Relaxed surfaces of TiBeB (P63/mmc)

Miller indices refer to the conventional cell with roughly a = 3.3 Å, c = 12.8 Å. A slab's termination, or an adsorbate's site, needn't be the most stable one. Unless it was free, the lattice is the bulk crystal's, which may come from another functional.

A (10-14) slab with Cl added as an adsorbate (40 B, 40 Be, 1 Cl and 40 Ti atoms), relaxed in r2SCAN with the first 64 atoms held:
121
Lattice="6.5915 0 0 0 16.8075 0 0 0 23.8578" pbc="T T F"
Be 1.648 13.263 6.065
Be 4.944 13.263 6.065
Be 0 0.731 6.169
Be 3.296 0.731 6.169
B 0 9.279 6.337
B 3.296 9.279 6.337
B 1.648 5.171 6.44
B 4.944 5.171 6.44
Ti 1.648 10.784 6.405
Ti 4.944 10.784 6.405
Ti 0 6.657 6.482
Ti 3.296 6.657 6.482
Ti 0 15.057 6.617
Ti 3.296 15.057 6.617
Ti 1.648 2.497 6.686
Ti 4.944 2.497 6.686
Be 1.648 8.458 6.742
Be 4.944 8.458 6.742
B 0 12.665 6.653
B 3.296 12.665 6.653
B 1.648 0.12 6.799
B 4.944 0.12 6.799
Be 0 4.341 6.868
Be 3.296 4.341 6.868
Be 0 11.391 8.088
Be 3.296 11.391 8.088
B 0 2.982 8.239
B 3.296 2.982 8.239
B 1.648 7.2 8.209
B 4.944 7.2 8.209
Be 1.648 15.636 8.213
Be 4.944 15.636 8.213
Ti 0 8.957 8.55
Ti 3.296 8.957 8.55
Ti 1.648 13.202 8.478
Ti 4.944 13.202 8.478
Ti 0 0.62 8.641
Ti 3.296 0.62 8.641
Ti 1.648 4.782 8.693
Ti 4.944 4.782 8.693
B 1.648 10.767 8.826
B 4.944 10.767 8.826
Be 0 6.542 8.931
Be 3.296 6.542 8.931
B 0 15.04 8.917
B 3.296 15.04 8.917
Be 1.648 2.425 9.073
Be 4.944 2.425 9.073
Be 0 13.707 10.241
Be 3.296 13.707 10.241
Be 1.648 9.564 10.283
Be 4.944 9.564 10.283
B 1.648 1.072 10.365
B 4.944 1.072 10.365
B 0 5.363 10.414
B 3.296 5.363 10.414
Ti 0 11.318 10.537
Ti 3.296 11.318 10.537
Ti 1.648 7.114 10.679
Ti 4.944 7.114 10.679
Ti 1.648 15.517 10.679
Ti 4.944 15.517 10.679
Ti 0 2.909 10.821
Ti 3.296 2.909 10.821
B 0 8.856 10.934
B 3.296 8.86 10.942
B 1.648 13.156 10.997
B 4.944 13.156 10.997
Be 0 0.521 11.111
Be 3.296 0.521 11.115
Be 1.648 4.663 11.076
Be 4.944 4.663 11.076
Be 1.65 11.803 12.295
Be 4.941 11.803 12.295
Be 0 7.7 12.433
Be 3.296 7.671 12.418
B 0 15.998 12.429
B 3.296 15.989 12.431
B 1.647 3.457 12.533
B 4.945 3.457 12.533
Ti 1.673 9.449 12.654
Ti 4.919 9.449 12.654
Ti 3.296 13.602 12.715
Ti 0 5.267 12.807
Ti 3.296 5.262 12.81
Ti 0 13.584 12.771
Ti 1.648 1.015 12.88
Ti 4.944 1.015 12.88
B 1.652 7.017 13.15
B 4.94 7.017 13.15
B 0 11.237 13.127
B 3.296 11.221 13.106
Be 1.647 15.388 13.133
Be 4.944 15.388 13.133
Be 0 2.83 13.268
Be 3.296 2.832 13.271
Be 0 9.796 14.386
Be 3.296 9.883 14.507
Be 1.652 5.759 14.612
Be 4.939 5.759 14.612
B 1.643 14.121 14.556
B 4.948 14.121 14.556
B 0 1.57 14.718
B 3.296 1.563 14.711
Ti 1.645 11.74 14.693
Ti 4.946 11.74 14.693
Ti 0 16 14.707
Ti 3.296 15.979 14.731
Ti 0 7.526 14.869
Ti 3.296 7.551 14.877
B 1.648 9.003 14.9
B 4.944 9.003 14.9
Ti 1.644 3.44 14.953
Ti 4.947 3.44 14.953
B 3.296 4.938 15.021
B 0 4.954 15.025
Be 3.296 13.52 15.188
Be 1.648 0.973 15.296
Be 4.943 0.973 15.296
Be 0 13.575 15.327
Cl 0 11.956 16.601

A (10-14) slab with OH added as an adsorbate (40 B, 40 Be, 1 H, 1 O and 40 Ti atoms), relaxed in r2SCAN with the first 64 atoms held:
122
Lattice="6.5915 0 0 0 16.8075 0 0 0 23.8578" pbc="T T F"
Be 1.648 13.263 6.065
Be 4.944 13.263 6.065
Be 0 0.731 6.169
Be 3.296 0.731 6.169
B 0 9.279 6.337
B 3.296 9.279 6.337
B 1.648 5.171 6.44
B 4.944 5.171 6.44
Ti 1.648 10.784 6.405
Ti 4.944 10.784 6.405
Ti 0 6.657 6.482
Ti 3.296 6.657 6.482
Ti 0 15.057 6.617
Ti 3.296 15.057 6.617
Ti 1.648 2.497 6.686
Ti 4.944 2.497 6.686
Be 1.648 8.458 6.742
Be 4.944 8.458 6.742
B 0 12.665 6.653
B 3.296 12.665 6.653
B 1.648 0.12 6.799
B 4.944 0.12 6.799
Be 0 4.341 6.868
Be 3.296 4.341 6.868
Be 0 11.391 8.088
Be 3.296 11.391 8.088
B 0 2.982 8.239
B 3.296 2.982 8.239
B 1.648 7.2 8.209
B 4.944 7.2 8.209
Be 1.648 15.636 8.213
Be 4.944 15.636 8.213
Ti 0 8.957 8.55
Ti 3.296 8.957 8.55
Ti 1.648 13.202 8.478
Ti 4.944 13.202 8.478
Ti 0 0.62 8.641
Ti 3.296 0.62 8.641
Ti 1.648 4.782 8.693
Ti 4.944 4.782 8.693
B 1.648 10.767 8.826
B 4.944 10.767 8.826
Be 0 6.542 8.931
Be 3.296 6.542 8.931
B 0 15.04 8.917
B 3.296 15.04 8.917
Be 1.648 2.425 9.073
Be 4.944 2.425 9.073
Be 0 13.707 10.241
Be 3.296 13.707 10.241
Be 1.648 9.564 10.283
Be 4.944 9.564 10.283
B 1.648 1.072 10.365
B 4.944 1.072 10.365
B 0 5.363 10.414
B 3.296 5.363 10.414
Ti 0 11.318 10.537
Ti 3.296 11.318 10.537
Ti 1.648 7.114 10.679
Ti 4.944 7.114 10.679
Ti 1.648 15.517 10.679
Ti 4.944 15.517 10.679
Ti 0 2.909 10.821
Ti 3.296 2.909 10.821
B 0 8.854 10.934
B 3.296 8.86 10.944
B 1.648 13.156 10.996
B 4.943 13.156 10.996
Be 0 0.522 11.112
Be 3.296 0.522 11.116
Be 1.648 4.662 11.076
Be 4.944 4.662 11.076
Be 1.653 11.803 12.294
Be 4.939 11.803 12.294
Be 0 7.7 12.433
Be 3.296 7.667 12.418
B 0 15.997 12.429
B 3.296 15.99 12.431
B 1.647 3.456 12.534
B 4.945 3.456 12.534
Ti 1.682 9.446 12.664
Ti 4.909 9.446 12.664
Ti 3.296 13.606 12.709
Ti 0 5.266 12.809
Ti 3.296 5.26 12.811
Ti 0 13.592 12.753
Ti 1.647 1.014 12.88
Ti 4.944 1.014 12.88
B 1.652 7.012 13.144
B 4.939 7.012 13.144
B 0 11.237 13.106
B 3.296 11.23 13.112
Be 1.648 15.39 13.132
Be 4.943 15.39 13.132
Be 0 2.825 13.266
Be 3.296 2.829 13.272
Be 0 9.794 14.371
Be 3.296 9.911 14.539
B 1.644 14.114 14.545
B 4.947 14.114 14.545
Be 1.654 5.763 14.618
Be 4.938 5.763 14.618
B 0 1.563 14.716
B 3.296 1.554 14.71
Ti 1.613 11.736 14.7
Ti 4.979 11.736 14.7
Ti 0 15.981 14.71
Ti 3.296 15.968 14.733
Ti 0 7.541 14.867
Ti 3.296 7.571 14.871
B 1.646 9.038 14.923
B 4.946 9.038 14.923
Ti 1.643 3.438 14.953
Ti 4.949 3.438 14.953
B 3.296 4.932 15.022
B 0 4.956 15.029
Be 3.296 13.485 15.175
Be 1.647 0.962 15.294
Be 4.944 0.962 15.294
Be 0 13.539 15.354
O 0 12.094 16.075
H 0 11.92 17.02

A (10-14) slab (40 B, 40 Be and 40 Ti atoms), relaxed in r2SCAN with the first 64 atoms held:
120
Lattice="6.5915 0 0 0 16.8075 0 0 0 23.8578" pbc="T T F"
Be 1.648 13.263 6.065
Be 4.944 13.263 6.065
Be 0 0.731 6.169
Be 3.296 0.731 6.169
B 0 9.279 6.337
B 3.296 9.279 6.337
B 1.648 5.171 6.44
B 4.944 5.171 6.44
Ti 1.648 10.784 6.405
Ti 4.944 10.784 6.405
Ti 0 6.657 6.482
Ti 3.296 6.657 6.482
Ti 0 15.057 6.617
Ti 3.296 15.057 6.617
Ti 1.648 2.497 6.686
Ti 4.944 2.497 6.686
Be 1.648 8.458 6.742
Be 4.944 8.458 6.742
B 0 12.665 6.653
B 3.296 12.665 6.653
B 1.648 0.12 6.799
B 4.944 0.12 6.799
Be 0 4.341 6.868
Be 3.296 4.341 6.868
Be 0 11.391 8.088
Be 3.296 11.391 8.088
B 0 2.982 8.239
B 3.296 2.982 8.239
B 1.648 7.2 8.209
B 4.944 7.2 8.209
Be 1.648 15.636 8.213
Be 4.944 15.636 8.213
Ti 0 8.957 8.55
Ti 3.296 8.957 8.55
Ti 1.648 13.202 8.478
Ti 4.944 13.202 8.478
Ti 0 0.62 8.641
Ti 3.296 0.62 8.641
Ti 1.648 4.782 8.693
Ti 4.944 4.782 8.693
B 1.648 10.767 8.826
B 4.944 10.767 8.826
Be 0 6.542 8.931
Be 3.296 6.542 8.931
B 0 15.04 8.917
B 3.296 15.04 8.917
Be 1.648 2.425 9.073
Be 4.944 2.425 9.073
Be 0 13.707 10.241
Be 3.296 13.707 10.241
Be 1.648 9.564 10.283
Be 4.944 9.564 10.283
B 1.648 1.072 10.365
B 4.944 1.072 10.365
B 0 5.363 10.414
B 3.296 5.363 10.414
Ti 0 11.318 10.537
Ti 3.296 11.318 10.537
Ti 1.648 7.114 10.679
Ti 4.944 7.114 10.679
Ti 1.648 15.517 10.679
Ti 4.944 15.517 10.679
Ti 0 2.909 10.821
Ti 3.296 2.909 10.821
B 0 8.863 10.943
B 3.296 8.863 10.944
B 1.648 13.156 10.992
B 4.944 13.156 10.992
Be 0 0.521 11.117
Be 3.296 0.521 11.117
Be 1.648 4.663 11.075
Be 4.944 4.663 11.075
Be 1.648 11.805 12.286
Be 4.944 11.805 12.286
Be 0 7.689 12.427
Be 3.296 7.688 12.427
B 0 15.997 12.441
B 3.296 15.997 12.44
B 1.648 3.462 12.534
B 4.944 3.462 12.534
Ti 1.648 9.449 12.671
Ti 4.943 9.449 12.671
Ti 0 13.609 12.721
Ti 3.296 13.609 12.721
Ti 0 5.273 12.81
Ti 3.296 5.272 12.81
Ti 1.648 1.025 12.882
Ti 4.943 1.025 12.882
B 1.648 7.028 13.147
B 4.943 7.028 13.147
B 0 11.247 13.12
B 3.296 11.248 13.121
Be 1.648 15.402 13.144
Be 4.944 15.402 13.144
Be 0 2.837 13.269
Be 3.296 2.838 13.272
Be 0 9.898 14.499
Be 3.296 9.897 14.501
Be 1.649 5.78 14.618
Be 4.942 5.78 14.618
B 1.647 14.115 14.563
B 4.944 14.115 14.563
B 0 1.571 14.712
B 3.296 1.568 14.713
Ti 1.647 11.74 14.673
Ti 4.944 11.74 14.673
Ti 0 15.985 14.736
Ti 3.296 15.984 14.736
Ti 0 7.579 14.878
Ti 3.296 7.58 14.878
B 1.647 9.07 14.93
B 4.944 9.07 14.93
Ti 1.647 3.453 14.954
Ti 4.945 3.453 14.954
B 0 4.963 15.025
B 3.296 4.959 15.024
Be 0 13.508 15.195
Be 3.296 13.509 15.194
Be 1.647 0.976 15.297
Be 4.944 0.976 15.297
